Relaxed point defects in Ba3SnP3 (P21/c)

Each is one defect in a periodic cell, named by the atoms that it adds and removes. Nearby atoms may have rearranged, and its site needn't be the most stable one. Unless it was free, the lattice is the bulk crystal's, which may come from another functional.

One interstitial Sn atom (Ba24P24Sn9, charge +1, atomic moments summing to 0.5 μB), loosely relaxed in r2SCAN+rVV10:
57
Lattice="5.2814 0 7.864 0 12.6974 0 -12.356 0 7.869" pbc="T T T"
Ba -0.082 2.071 0.136
Sn -1.335 11.569 2.756
Sn 1.801 12.686 2.857
P 1.064 10.215 2.955
P -4.484 6.839 3.291
P -0.397 1.252 3.474
Ba -1.865 4.192 4.002
Ba -1.646 8.31 3.985
P 0.951 5.836 4.56
P -3.257 11.191 4.551
P -4.614 2.64 4.946
Sn -5.182 0.169 5.043
Ba 2.618 8.873 5.319
Ba -6.3 9.021 5.393
Ba -0.069 11.746 5.87
Ba 1.017 2.742 6.304
Ba 4.043 5.508 6.309
Ba -4.869 5.56 6.296
Ba -7.812 2.646 6.453
Sn -0.028 6.413 6.801
Sn -8.896 6.468 6.79
P -0.706 8.845 6.944
P -9.619 8.891 6.89
P -6.271 12.301 7.207
P -10.626 4.703 7.333
P -1.843 4.75 7.325
P 2.733 12.447 7.303
Ba -3.421 10.709 7.811
Ba -3.577 2.185 7.923
P -5.211 8.115 8.4
P 3.62 8.067 8.431
P -0.973 0.423 8.453
P -9.592 0.518 8.514
P 2.59 3.92 8.805
P -6.252 3.943 8.869
Sn 1.872 6.325 8.967
Sn -6.949 6.376 8.957
Ba -7.974 10.138 9.249
Ba -11.008 7.255 9.45
Ba -2.204 7.336 9.433
Ba 0.899 10.045 9.432
Ba 1.68 1.157 10.02
Ba -6.597 0.928 10.217
Ba -9.401 3.903 10.275
Ba -0.939 3.934 10.439
Sn -1.859 12.684 10.729
P -2.583 10.268 10.848
P -7.997 6.85 11.168
P -3.589 1.752 11.265
Ba -5.247 8.503 11.736
Ba -5.29 4.32 11.884
P -7.043 11.087 12.309
P -2.574 6.04 12.436
P -8.022 2.585 12.778
Sn -8.723 0.169 12.922
Ba -3.989 11.897 13.381
Ba -6.999 10.581 15.562

One interstitial Sn atom (Ba24P24Sn9, charge -1, atomic moments summing to 0.4 μB), loosely relaxed in r2SCAN+rVV10:
57
Lattice="5.2814 0 7.864 0 12.6974 0 -12.356 0 7.869" pbc="T T T"
Ba -0.21 2.277 0.292
Ba -3.092 0.793 2.417
P 0.847 10.148 3.013
Sn 1.62 12.551 2.987
P -4.504 6.749 3.338
P -0.14 1.613 3.516
Ba -1.741 8.395 3.906
Ba -1.755 4.227 4.029
P -3.492 10.957 4.507
P 0.983 5.937 4.586
P -4.489 2.459 4.918
Sn -5.2 0.031 5.105
Ba -6.155 8.807 5.276
Ba 2.607 9.022 5.37
Ba -0.444 11.738 5.578
Ba -4.836 5.386 6.317
Ba 3.88 5.48 6.297
Ba 1.026 2.501 6.431
Ba -7.763 2.707 6.379
P -10.419 0.855 6.685
Sn -0.076 6.406 6.782
Sn -8.865 6.412 6.894
P -0.868 8.8 6.923
P -9.589 8.829 6.956
P -1.816 4.64 7.308
P 2.608 12.202 7.331
P -10.722 4.796 7.438
P -6.271 12.351 7.378
Ba -3.511 10.564 7.793
Ba -12.102 10.825 7.766
Ba -3.517 2.043 7.926
P -5.178 7.97 8.395
P 3.555 8.027 8.41
P -0.729 0.367 8.482
Sn -9.038 0.55 8.715
P 2.425 3.867 8.905
P -6.156 3.808 8.968
Sn -6.876 6.197 9.022
Sn 1.809 6.302 8.983
Ba 0.824 10.046 9.258
Ba -2.194 7.143 9.445
Ba -7.855 9.824 9.374
Ba -11.107 7.289 9.487
Ba -0.714 3.746 10.329
Ba -9.447 3.802 10.361
Ba -6.229 0.803 10.702
P -2.443 10.101 10.693
Sn -1.756 12.59 10.668
P -3.293 1.799 11.16
P -7.952 6.761 11.199
Ba -5.191 8.373 11.825
Ba -5.301 4.141 12.067
P -7.066 10.9 12.336
P -2.592 5.918 12.508
P -8.155 2.485 12.885
Sn -8.774 0.019 12.976
Ba -3.507 11.506 13.316

One interstitial P atom (Ba24P25Sn8, charge +1), relaxed in r2SCAN+rVV10:
57
Lattice="5.2814 0 7.864 0 12.6974 0 -12.356 0 7.869" pbc="T T T"
P -0.051 4.599 1.11
Ba -3.016 0.838 2.426
Sn 1.663 12.587 2.88
P 0.859 10.216 2.971
P -4.497 6.659 3.291
P -0.036 1.63 3.542
Ba -1.776 8.428 3.872
Ba -1.667 4.275 4.019
P -3.502 11.008 4.483
P 0.984 6.016 4.641
P -4.432 2.489 4.866
Sn -5.231 0.075 5.022
Ba -6.293 8.933 5.324
Ba 2.492 9.071 5.391
Ba -0.492 11.836 5.594
Ba 3.927 5.642 6.091
Ba -4.791 5.448 6.282
Ba -7.847 2.586 6.496
Ba 1.089 2.654 6.523
Sn -0.084 6.43 6.817
Sn -8.999 6.49 6.813
P -0.862 8.829 6.928
P -9.634 8.898 6.859
P -6.265 12.322 7.237
P 2.536 12.29 7.231
P -10.883 4.59 7.327
P -1.777 4.641 7.37
Ba -3.566 10.567 7.79
Ba -3.56 2.058 7.902
P -5.287 7.993 8.347
P 3.544 8.108 8.4
P -9.55 0.38 8.582
P -0.728 0.508 8.589
P 3.114 4.033 8.688
P -6.208 3.863 8.809
Sn -7.018 6.237 8.921
Sn 1.857 6.35 8.932
Ba -8.029 10.075 9.29
Ba 0.746 10.131 9.287
Ba -2.236 7.2 9.46
Ba -10.989 7.315 9.546
Ba -6.623 0.862 10.24
Ba -9.729 3.635 10.372
Ba -1.001 3.686 10.497
Sn -1.868 12.623 10.719
P -2.609 10.2 10.788
P -8.031 6.808 11.092
P -3.613 1.683 11.292
Ba -5.299 8.462 11.71
Ba -5.422 4.229 11.836
P -7.002 11.045 12.365
P -2.653 5.852 12.529
P -8.056 2.501 12.786
Sn -8.781 0.07 12.88
Ba -3.958 11.828 13.394
Ba -7.089 1.725 15.697
Ba -7.052 10.556 15.66

One interstitial P atom (Ba24P25Sn8, charge +3), loosely relaxed in r2SCAN+rVV10:
57
Lattice="5.2814 0 7.864 0 12.6974 0 -12.356 0 7.869" pbc="T T T"
Ba -0.239 2.071 0.188
Ba -3.023 0.764 2.355
Sn 1.855 0.148 2.849
P 1.186 10.414 2.813
P -4.5 6.71 3.406
P -0.033 1.683 3.467
Ba -1.75 8.34 3.92
Ba -1.772 4.285 4.038
P -3.406 10.903 4.457
P 0.979 5.982 4.734
P -4.285 2.352 4.848
Sn -5.104 12.585 4.993
Ba -6.238 8.947 5.392
Ba 2.523 9.016 5.382
Ba -0.407 11.79 5.476
Ba -7.26 2.216 5.763
Ba -4.935 5.37 6.326
Ba 3.96 5.51 6.384
Ba 0.937 2.579 6.521
Sn -8.94 6.572 6.825
Sn -0.132 6.42 6.888
P -0.824 8.832 6.908
P -9.706 8.934 6.925
P -6.247 12.037 7.164
P 2.556 12.319 7.157
P -1.894 4.653 7.381
P -10.691 4.792 7.74
Ba -3.379 1.936 7.828
P -9.124 3.261 7.772
Ba -3.466 10.479 7.833
Ba 5.199 10.513 7.77
P -9.516 1.178 8.314
P -0.704 0.316 8.503
P -5.236 7.813 8.457
P 3.584 7.99 8.476
P -7.077 3.744 8.706
P 2.532 3.861 8.894
Sn -7.143 6.291 9.039
Sn 1.801 6.28 9.038
Ba -7.906 9.943 9.317
Ba 0.777 10.025 9.305
Ba -2.189 7.179 9.556
Ba -10.959 7.372 9.66
Ba -6.657 0.811 10.105
Ba -0.631 3.734 10.267
Sn -1.845 12.568 10.664
Ba -9.784 3.803 10.843
P -2.603 10.17 10.864
P -3.651 1.656 11.004
P -8.022 6.79 11.286
Ba -5.241 8.402 11.775
Ba -5.309 4.182 11.913
P -7.013 10.998 12.325
P -2.626 5.879 12.561
Sn -8.594 0.144 12.922
P -7.804 2.528 12.878
Ba -4.082 11.871 13.335

One interstitial P atom (Ba24P25Sn8, charge -1), loosely relaxed in r2SCAN+rVV10:
57
Lattice="5.2814 0 7.864 0 12.6974 0 -12.356 0 7.869" pbc="T T T"
Ba -0.031 2.087 0.033
Ba -3.027 0.835 2.361
Sn 1.587 12.5 3.031
P 0.711 10.154 3.072
P -4.554 6.758 3.261
P -0.029 1.703 3.393
Ba -1.807 8.405 3.922
Ba -1.739 4.25 3.986
P -3.5 11.02 4.486
P 0.924 6.03 4.553
P -4.386 2.505 4.881
Sn -5.221 0.097 5.017
Ba 2.552 9.049 5.335
Ba -6.324 9.043 5.39
Ba -0.542 11.82 5.598
Ba -7.5 2.971 6.134
Ba 3.863 5.523 6.234
Ba -4.701 5.591 6.282
Ba 1.022 2.556 6.432
Sn -0.073 6.441 6.79
Sn -8.933 6.491 6.809
P -0.874 8.839 6.94
P -9.59 8.928 6.942
P -6.238 12.24 7.209
P 2.563 12.276 7.24
P -1.777 4.657 7.305
P -10.839 4.944 7.295
Ba -3.514 10.619 7.837
Ba -3.54 2.083 7.93
P -9.396 1.729 8.067
P -5.194 8.039 8.382
P 3.515 8.039 8.396
P -0.751 0.437 8.54
P -9.786 12.406 8.649
P 2.557 3.849 8.846
P -5.985 3.969 8.825
Sn -6.94 6.272 8.935
Sn 1.831 6.269 8.958
Ba -7.834 9.9 9.326
Ba 0.767 10.084 9.308
Ba -11.089 7.32 9.446
Ba -2.226 7.203 9.482
Ba -6.893 0.964 9.985
Ba -0.707 3.73 10.29
Ba -9.696 3.921 10.35
Sn -1.87 12.651 10.717
P -2.605 10.233 10.833
P -8.005 6.844 11.126
P -3.602 1.721 11.165
Ba -5.22 8.463 11.833
Ba -5.352 4.22 11.92
P -6.984 11.077 12.33
P -2.58 6.011 12.46
P -8.131 2.539 12.75
Sn -8.725 0.081 12.916
Ba -4.003 12.089 13.45
Ba -7.078 10.539 15.665

One interstitial P atom (Ba24P25Sn8, charge -3), loosely relaxed in r2SCAN+rVV10:
57
Lattice="5.2814 0 7.864 0 12.6974 0 -12.356 0 7.869" pbc="T T T"
Ba -0.145 2.193 0.098
Ba -2.762 1.01 2.562
P 1.1 10.336 2.888
P 0.158 1.823 3.392
P -4.441 6.747 3.395
Ba -1.678 8.5 3.817
Ba -1.73 4.32 4.065
P -3.33 11.054 4.382
P 0.941 6.068 4.549
Sn -5.16 0.049 4.713
P -4.47 2.451 5.054
Sn 3.253 0.02 5.259
Ba -6.272 8.828 5.274
Ba 2.573 9.007 5.328
Ba -0.254 11.856 5.367
Ba 3.864 5.482 6.328
Ba -4.956 5.401 6.356
P -6.564 11.773 6.528
Ba 0.976 2.466 6.57
Ba -7.737 2.192 6.743
Sn -8.892 6.427 6.783
Sn -0.067 6.506 6.781
P -9.57 8.846 6.811
P -0.757 8.929 6.859
P -10.703 4.77 7.379
P -1.824 4.768 7.362
Ba -3.53 10.68 7.666
P 2.753 12.337 7.741
P -10.125 0.312 7.821
Ba -3.584 2.257 8.123
P -1.056 0.342 8.204
P -5.872 0.01 8.327
P -5.22 8.002 8.39
P 3.593 8.002 8.429
P 2.407 3.889 8.948
P -6.336 3.875 9.007
Sn -7.003 6.306 9.009
Sn 1.803 6.331 9.006
Ba -8.07 10.459 9.138
Ba 0.787 10.3 9.246
Ba -2.176 7.308 9.421
Ba -10.915 7.377 9.448
Sn -10.371 0.137 10.399
Ba -9.626 3.812 10.431
Ba -0.734 3.786 10.486
Sn -1.835 12.652 10.514
P -2.498 10.21 10.703
Ba -6.515 1.081 10.969
P -8.02 6.743 11.239
P -3.342 1.79 11.402
Ba -5.393 8.504 11.674
Ba -5.285 4.293 12.021
P -2.605 5.975 12.402
P -7.289 10.977 12.374
P -8.311 2.565 12.976
Ba -4.178 11.685 13.047
Ba -7 10.626 15.652

One interstitial P atom (Ba24P25Sn8, charge +2, atomic moments summing to 0.5 μB), loosely relaxed in r2SCAN+rVV10:
57
Lattice="5.2814 0 7.864 0 12.6974 0 -12.356 0 7.869" pbc="T T T"
Ba -0.219 2.033 0.154
Ba -2.996 0.743 2.345
Sn 1.816 12.635 2.716
P 0.997 10.224 2.991
P 0.008 1.598 3.42
P -4.519 6.691 3.38
Ba -1.725 8.298 3.945
Ba -1.742 4.216 4.018
P -3.398 10.88 4.458
P 0.963 5.912 4.713
P -4.25 2.34 4.848
Sn -5.067 12.581 5.006
Ba -6.232 9.005 5.407
Ba 2.551 8.998 5.433
Ba -0.394 11.772 5.483
Ba -7.207 2.156 5.806
Ba -4.943 5.396 6.306
Ba 3.879 5.469 6.334
Ba 0.984 2.528 6.466
Sn -0.115 6.38 6.885
Sn -8.932 6.714 6.857
P -0.816 8.796 6.939
P -9.686 9.07 6.951
P -6.184 12.07 7.206
P 2.562 12.273 7.188
P -1.897 4.638 7.37
P -9.14 3.462 7.54
P -10.743 4.916 7.642
Ba -3.43 10.49 7.849
Ba -3.396 1.939 7.853
Ba 5.211 10.515 7.858
P -9.489 1.387 8.252
P -5.227 7.864 8.444
P -0.721 0.318 8.517
P 3.603 7.941 8.482
P -7.13 3.827 8.6
P 2.524 3.812 8.883
Sn 1.821 6.243 9.038
Sn -7.11 6.329 9.052
Ba 0.789 10.012 9.312
Ba -7.896 9.955 9.379
Ba -2.194 7.174 9.548
Ba -10.939 7.345 9.694
Ba -6.719 0.883 10.104
Ba -0.608 3.695 10.245
Ba -9.78 3.743 10.683
Sn -1.846 12.576 10.692
P -2.607 10.187 10.877
P -3.646 1.68 11.035
P -7.995 6.785 11.3
Ba -5.219 8.424 11.799
Ba -5.241 4.154 12.158
P -7.006 11.01 12.365
P -2.633 6.04 12.572
Sn -8.693 0.084 12.878
P -7.916 2.497 12.852
Ba -4.116 11.938 13.384

One interstitial P atom (Ba24P25Sn8, charge -2, atomic moments summing to 0.5 μB), loosely relaxed in r2SCAN+rVV10:
57
Lattice="5.2814 0 7.864 0 12.6974 0 -12.356 0 7.869" pbc="T T T"
Ba -0.072 2.213 0.094
Ba -2.896 0.96 2.389
P 1.002 10.282 2.933
P 0.049 1.78 3.377
P -4.463 6.732 3.364
Ba -1.703 8.471 3.834
Ba -1.774 4.303 4.045
P -3.328 11.049 4.367
P 0.957 6.005 4.573
Sn -5.146 0.045 4.719
P -4.439 2.443 5.029
Sn 3.383 0.08 5.147
Ba -6.26 8.835 5.26
Ba 2.552 9.02 5.36
Ba -0.331 11.875 5.436
Ba -4.949 5.415 6.348
Ba 3.905 5.515 6.326
Ba 0.951 2.575 6.505
P -6.557 11.771 6.529
Ba -7.683 2.203 6.737
Sn -8.895 6.451 6.79
Sn -0.069 6.494 6.782
P -9.624 8.862 6.853
P -0.774 8.91 6.862
P -10.681 4.759 7.383
P -1.827 4.768 7.36
P 2.593 12.262 7.48
Ba -3.519 10.658 7.681
P -9.969 0.334 8.076
Ba -3.544 2.249 8.099
P -0.953 0.403 8.305
P -5.818 12.687 8.306
P -5.228 8.024 8.384
P 3.585 8.021 8.429
P 2.466 3.886 8.909
P -6.306 3.898 8.993
Sn -6.998 6.323 9.004
Sn 1.81 6.321 8.988
Ba -8.028 10.431 9.16
Ba 0.761 10.241 9.257
Ba -2.194 7.294 9.421
Ba -10.937 7.354 9.469
Ba -9.615 3.796 10.409
Sn -10.556 0.029 10.539
Ba -0.742 3.773 10.475
Sn -1.853 12.655 10.557
P -2.539 10.225 10.735
Ba -6.446 1.125 10.881
P -8.024 6.762 11.225
P -3.35 1.807 11.431
Ba -5.351 8.5 11.689
Ba -5.258 4.325 12.018
P -2.606 6.014 12.41
P -7.237 11.004 12.365
P -8.26 2.577 12.952
Ba -4.176 11.717 13.138
Ba -7.03 10.635 15.669

Ba in place of one Sn atom (Ba25P24Sn7, charge -2), loosely relaxed in r2SCAN+rVV10:
56
Lattice="5.2814 0 7.864 0 12.6974 0 -12.356 0 7.869" pbc="T T T"
Ba -0.061 2.138 0.055
Ba -3.155 0.944 2.338
Sn 1.701 12.62 2.802
P 1.075 10.185 2.894
P -0.087 1.615 3.292
Ba -1.64 8.703 3.834
Ba -1.822 4.23 3.96
P -3.919 6.679 3.954
P 1.091 5.53 4.166
P -3.498 11.095 4.446
Sn -5.257 0.069 5.039
P -4.533 2.461 4.965
Ba -6.11 8.862 5.328
Ba 2.69 9.085 5.288
Ba -0.412 11.971 5.564
Ba 3.911 5.509 6.256
Ba -7.847 2.586 6.407
Ba 0.907 2.672 6.397
Ba -4.779 5.327 6.511
Ba -0.059 6.449 6.65
Sn -8.875 6.435 6.739
P -9.675 8.823 6.877
P -0.904 9.25 6.868
P -10.634 4.685 7.238
P -6.327 12.233 7.221
P 2.596 12.359 7.21
P -2.014 4.456 7.588
Ba -3.504 10.644 7.82
Ba -3.615 1.939 8.007
P -9.656 0.403 8.444
P -5.206 7.998 8.418
P 3.46 8.069 8.353
P -0.767 0.488 8.574
P 2.438 4.019 8.793
P -6.39 3.815 8.891
Sn -7.002 6.279 8.966
Ba 0.811 10.169 9.181
Ba -8.028 10.018 9.25
Sn 1.668 6.465 9.36
Ba -11.092 7.163 9.43
Ba -2.155 7.267 9.365
Ba -6.664 0.853 10.191
Ba -9.564 3.635 10.269
Ba -0.768 3.832 10.42
Sn -1.853 12.617 10.73
P -2.501 10.157 10.82
P -7.983 6.854 11.157
P -3.67 1.607 11.284
Ba -5.203 8.434 11.712
Ba -5.298 4.272 11.816
P -7.008 11.032 12.322
P -2.578 5.991 12.358
P -7.967 2.529 12.773
Sn -8.731 0.132 12.867
Ba -3.924 11.759 13.383
Ba -7.009 10.619 15.669

Ba in place of one Sn atom (Ba25P24Sn7, charge -4), relaxed in r2SCAN+rVV10:
56
Lattice="5.2814 0 7.864 0 12.6974 0 -12.356 0 7.869" pbc="T T T"
Ba 0.058 2.097 0.101
Ba -3.145 1.006 2.396
P 1.144 10.195 2.793
Sn 1.719 12.641 2.779
P -0.036 1.688 3.34
Ba -1.483 8.623 3.796
P 0.875 6.084 3.878
Ba -1.822 4.28 4.021
P -3.786 6.702 4.25
P -3.428 11.155 4.44
Sn -5.257 0.089 5.022
P -4.61 2.518 4.963
Ba 2.704 8.764 5.098
Ba -6.23 8.658 5.219
Ba -0.313 11.867 5.542
Ba 0.938 2.523 6.545
Ba -7.902 2.618 6.478
Sn -8.598 6.301 6.513
Ba 4.06 5.37 6.622
Ba -4.908 5.304 6.691
Ba 0.244 6.329 6.733
P -9.43 8.798 6.741
P -0.808 9.139 6.819
P -6.286 12.313 7.246
P -10.492 4.613 7.28
P 2.659 12.384 7.313
P -1.953 4.422 7.437
Ba -3.54 10.568 7.704
Ba -3.634 1.921 7.967
P 3.288 8.04 8.344
P -9.659 0.354 8.388
P -5.43 8.047 8.413
P -0.761 0.494 8.516
P 2.187 4.095 8.91
P -6.534 3.877 8.987
Ba -11.123 7.307 8.979
Ba -2.325 7.275 9.042
Ba -7.97 10.085 9.161
Ba 0.801 10.163 9.188
Sn -7.306 6.408 9.283
Sn 1.495 6.535 9.657
Ba -6.754 0.953 10.207
Ba -0.936 3.803 10.41
Ba -9.591 3.981 10.475
P -2.406 10.145 10.694
Sn -1.83 12.591 10.677
P -3.656 1.56 11.243
Ba -5.082 8.462 11.656
P -2.837 6.047 11.829
Ba -5.393 4.248 11.878
P -7.495 6.637 11.855
P -7.021 11.052 12.305
Sn -8.757 0.095 12.909
P -8.119 2.522 12.881
Ba -3.872 11.717 13.335
Ba -7.051 10.571 15.561

Ba in place of one Sn atom (Ba25P24Sn7, charge -1, atomic moments summing to 0.5 μB), relaxed in r2SCAN+rVV10:
56
Lattice="5.2814 0 7.864 0 12.6974 0 -12.356 0 7.869" pbc="T T T"
Ba -0.035 2.083 0.053
Sn -2.364 6.238 1.865
Ba -3.101 0.886 2.383
Sn 1.618 12.545 2.84
P 0.727 10.18 2.937
P -4.514 6.854 3.105
P -0.047 1.653 3.372
Ba -1.725 8.491 4.247
Ba -1.697 4.062 4.281
P 1.056 5.773 4.39
P -3.486 11.096 4.526
P -4.562 2.507 4.928
Sn -5.266 0.093 5.042
Ba 2.62 9.038 5.124
Ba -6.23 8.98 5.268
Ba -0.419 11.873 5.661
Ba 4.006 5.449 6.149
Ba -4.851 5.483 6.235
Ba 1.095 2.54 6.397
Ba -7.842 2.622 6.383
Sn -8.922 6.44 6.739
P -9.72 8.819 6.847
P -0.9 9.12 7.077
P -6.387 12.282 7.198
P 2.638 12.331 7.247
P -10.643 4.652 7.255
Ba 0.49 6.411 7.299
P -2.011 4.654 7.434
Ba -3.537 10.732 7.86
Ba -3.601 2.082 7.962
P 3.422 8.025 8.043
P -5.3 8.076 8.319
P -9.684 0.319 8.507
P -0.748 0.553 8.586
P -6.312 3.871 8.816
P 2.475 3.948 8.765
Sn -7.004 6.289 8.897
Ba -8.028 10.023 9.165
Ba -2.345 7.287 9.337
Ba 0.917 10.044 9.32
Ba -11.197 7.19 9.44
Ba -6.688 0.882 10.159
Ba -9.625 3.763 10.321
Ba -0.771 3.795 10.307
Sn -1.854 12.641 10.719
P -2.645 10.234 10.84
P -8.037 6.822 11.086
P -3.66 1.651 11.251
Ba -5.27 8.443 11.692
Ba -5.283 4.256 11.786
P -7.034 11.008 12.246
P -2.586 5.991 12.375
P -8.027 2.468 12.743
Sn -8.757 0.052 12.859
Ba -4.016 11.838 13.352
Ba -7.015 10.591 15.607

Ba in place of one P atom (Ba25P23Sn8, charge +1), loosely relaxed in r2SCAN+rVV10:
56
Lattice="5.2814 0 7.864 0 12.6974 0 -12.356 0 7.869" pbc="T T T"
Ba -3.044 0.868 2.188
Sn 1.739 12.695 2.677
P 0.998 10.255 2.847
P -0.009 1.754 3.242
P -4.382 6.69 3.338
Ba -1.648 8.403 3.689
Ba -1.798 4.361 3.944
P -3.31 10.956 4.271
P 0.861 6.116 4.632
P -4.298 2.404 4.926
Sn -4.994 12.685 5.004
Ba 2.537 8.939 5.284
Ba -0.33 12.014 5.309
Ba -6.154 8.807 5.436
Ba 3.904 5.489 6.249
Ba -7.628 2.621 6.316
Ba 0.903 2.791 6.396
Ba -4.533 5.469 6.409
Sn -0.638 6.8 6.616
Sn -8.801 6.338 6.836
P -9.551 8.762 6.864
P 2.568 12.271 7.055
P -6.059 12.132 7.167
P -10.674 4.718 7.263
Ba -2.759 9.918 7.265
P -1.672 4.524 7.495
Ba 5.229 2.132 7.807
Ba -3.39 1.938 7.942
P -9.677 0.451 8.292
P 3.552 8.033 8.309
P -0.701 0.119 8.399
P -5.115 8.079 8.555
P -6.133 3.868 8.838
P 2.536 3.922 8.8
Sn 1.615 6.332 8.797
Sn -6.886 6.274 8.98
Ba 0.872 9.878 9.137
Ba -11.139 7.206 9.344
Ba -8.259 9.966 9.416
Ba -2.151 6.951 9.7
Ba -4.8 11.142 9.824
Ba -7.004 1.095 9.999
Ba -0.608 3.7 10.436
Ba -9.75 3.916 10.386
P -2.191 9.95 10.693
Sn -1.605 12.47 10.691
P -8.165 6.798 11.069
P -3.621 1.282 11.164
Ba -5.23 3.971 11.878
Ba -5.361 8.049 11.929
P -6.834 11.006 12.214
P -2.48 5.652 12.539
P -8.077 2.558 12.682
Sn -8.673 0.073 12.777
Ba -3.726 11.692 13.49
Ba -7.027 10.618 15.555

Ba in place of one P atom (Ba25P23Sn8, charge +3), relaxed in r2SCAN+rVV10:
56
Lattice="5.2814 0 7.864 0 12.6974 0 -12.356 0 7.869" pbc="T T T"
Sn 1.383 0.035 2.898
P 1.153 10.135 2.939
P -4.459 6.864 3.218
Ba -1.648 8.652 3.811
Ba -2.02 4.815 3.922
P -3.127 11.386 4.387
P 1.05 5.683 4.535
Sn -5.194 0.121 4.909
P -4.482 2.587 4.853
Ba -1.747 1.366 5.149
Ba 2.738 8.662 5.208
Ba -6.488 8.969 5.457
Ba 0.253 11.336 5.828
Ba -4.906 5.536 6.264
Ba 4.175 5.464 6.297
Ba 1.366 2.789 6.363
Ba -7.882 2.612 6.464
Sn -0.045 6.251 6.71
Sn -8.897 6.42 6.731
P -9.622 8.836 6.835
P -0.738 8.655 6.886
P -6.286 12.295 7.07
P -1.808 4.512 7.222
P -10.561 4.628 7.31
P 2.803 12.414 7.316
Ba -3.463 10.621 7.662
Ba -12.327 2.02 7.854
Ba -3.789 2.167 8.062
P -1.03 0.342 8.184
P 3.605 7.978 8.385
P -5.213 8.06 8.361
P -9.605 0.456 8.656
P -6.259 3.898 8.819
P 2.76 3.819 8.901
Sn 1.861 6.24 8.873
Sn -6.963 6.338 8.911
Ba -8.173 10.177 9.314
Ba -10.994 7.201 9.426
Ba -2.268 7.195 9.368
Ba 0.732 9.913 9.481
Ba 1.652 0.94 9.798
Ba -6.624 0.825 10.212
Ba -9.391 3.799 10.276
Ba -0.899 3.861 10.414
Sn -1.862 12.614 10.555
P -2.536 10.216 10.736
P -7.948 6.725 11.147
P -3.52 1.665 11.253
Ba -5.266 8.498 11.659
Ba -5.297 4.28 11.823
P -7.044 11.008 12.339
P -2.546 5.95 12.395
P -7.945 2.478 12.739
Sn -8.793 0.064 12.821
Ba -4.044 11.867 13.396
Ba -7.028 10.562 15.688

Ba in place of one P atom (Ba25P23Sn8, charge -1), loosely relaxed in r2SCAN+rVV10:
56
Lattice="5.2814 0 7.864 0 12.6974 0 -12.356 0 7.869" pbc="T T T"
Ba -2.998 0.628 2.276
Sn 0.515 12.429 2.308
Ba 0.713 2.91 2.401
P 0.854 10.006 2.912
P -4.426 6.538 3.319
Ba -1.851 8.415 3.827
Ba -2.116 4.356 4.203
P 0.803 5.647 4.258
P -3.538 10.959 4.528
Sn 3.036 12.556 4.584
P -4.404 2.422 5.017
Sn -5.209 0.06 5.132
Ba 2.302 8.754 5.384
Ba -6.243 8.999 5.509
Ba -0.42 11.76 5.577
Ba 3.957 5.347 6.321
Ba -4.773 5.521 6.396
Ba -7.808 2.615 6.638
Sn 0.018 6.328 6.646
Ba 1.03 2.676 6.75
P -0.843 8.792 6.808
Sn -8.852 6.465 6.873
P -9.541 8.88 6.977
P 2.437 12.091 7.063
P -10.582 4.593 7.383
P -6.208 12.35 7.401
P -1.767 4.645 7.45
Ba -3.411 10.703 7.855
Ba -3.576 2.089 8.059
P 3.425 7.873 8.341
P -4.97 8.097 8.429
P -0.781 0.437 8.616
P -9.788 0.539 8.704
P -6.063 4.071 8.938
P 3.186 3.355 9.021
Sn 1.913 5.876 8.96
Sn -6.792 6.603 9.022
Ba 0.792 10.031 9.214
Ba -11.269 7.228 9.354
Ba -2.035 7.199 9.497
Ba -8.425 10.355 9.657
Ba -8.887 4.508 10.226
Ba -6.744 1.024 10.34
Ba -0.838 3.623 10.541
P -2.4 10.183 10.829
Sn -1.838 12.635 10.825
P -7.783 7.138 11.307
P -3.595 1.723 11.437
Ba -5.177 8.807 11.76
Ba -5.097 4.46 11.916
P -8.752 2.506 12.474
P -6.806 11.428 12.508
P -2.399 5.965 12.589
Ba -3.815 11.873 13.611
Ba -7.177 1.402 14.857
Ba -7.242 10.332 15.469

Ba in place of one P atom (Ba25P23Sn8, charge -3), loosely relaxed in r2SCAN+rVV10:
56
Lattice="5.2814 0 7.864 0 12.6974 0 -12.356 0 7.869" pbc="T T T"
Sn 0.883 0.082 2.661
P 1.176 10.145 2.907
P -4.238 6.974 3.675
Ba -1.657 8.746 3.811
Ba -2.129 4.621 3.994
P 0.825 5.48 4.047
P -3.634 11.132 4.372
Ba -1.851 0.837 4.676
P -4.505 2.462 4.9
Ba 2.513 8.38 5.138
Sn -5.483 0.064 5.177
Ba -6.256 9.007 5.401
Ba 0.668 11.316 5.826
Ba 1.121 2.753 6.274
Ba 3.937 5.389 6.324
Ba -4.886 5.466 6.35
Sn 0.145 6.192 6.531
Ba -7.87 2.491 6.577
Sn -8.83 6.483 6.761
P -0.665 8.616 6.78
P -9.454 8.915 6.904
P -1.72 4.588 7.282
P -10.599 4.743 7.254
P 2.959 12.564 7.338
Ba -3.344 10.583 7.645
P -6.035 12.29 7.613
P -1.064 0.282 7.677
Ba 5.196 2.109 7.9
Ba -3.647 2.151 8.012
P 3.471 8.013 8.335
P -5.127 7.987 8.406
P -9.671 0.592 8.697
P 2.494 3.835 8.917
P -6.262 3.884 8.855
Sn -6.936 6.338 8.96
Sn 1.628 6.332 9.066
Ba -2.122 7.226 9.344
Ba -11.107 7.253 9.31
Ba 0.737 9.904 9.351
Ba -8.216 10.422 9.497
Ba 1.444 0.922 9.679
Ba -9.414 3.748 10.244
Ba -6.431 0.913 10.415
Sn -1.698 0.016 10.483
Ba -0.825 3.959 10.5
P -2.461 10.248 10.716
P -7.859 6.741 11.224
P -3.445 1.77 11.281
Ba -5.174 8.56 11.697
Ba -5.279 4.352 11.86
P -2.51 6.02 12.4
P -6.764 11.095 12.448
Sn -8.792 0.075 12.721
P -7.97 2.567 12.782
Ba -3.796 11.859 13.45
Ba -7.042 10.611 15.64
